Relaxed surfaces of N5Mg3Ga3 (P2/m)

Miller indices refer to the conventional cell with roughly a = 5.8 Å, b = 3.3 Å, c = 13.8 Å, beta = 98.0°. A slab's termination, or an adsorbate's site, needn't be the most stable one. Unless it was free, the lattice is the bulk crystal's, which may come from another functional.

A (001) slab (6 Ga, 6 Mg and 10 N atoms), relaxed in r2SCAN:
22
Lattice="3.2999 0 0 0 5.7759 0 0 0 26.1862" pbc="T T F"
Mg 1.65 4.821 7.281
Ga 0 1.893 7.377
N 0 0.065 7.51
N 1.65 2.83 7.499
Ga 0 0 9.503
Ga 1.65 2.899 9.564
N 0 1.93 10.022
N 1.65 4.808 10.009
Mg 0 1.923 12.111
Mg 1.65 4.819 12.098
N 0 0 13.093
N 1.65 2.888 13.093
Mg 1.65 0.957 14.088
Mg 0 3.853 14.076
N 1.65 0.967 16.178
N 0 3.846 16.164
Ga 1.65 2.877 16.622
Ga 0 0 16.683
N 1.65 2.945 18.687
N 0 5.711 18.676
Ga 0 3.883 18.809
Mg 1.65 0.955 18.905
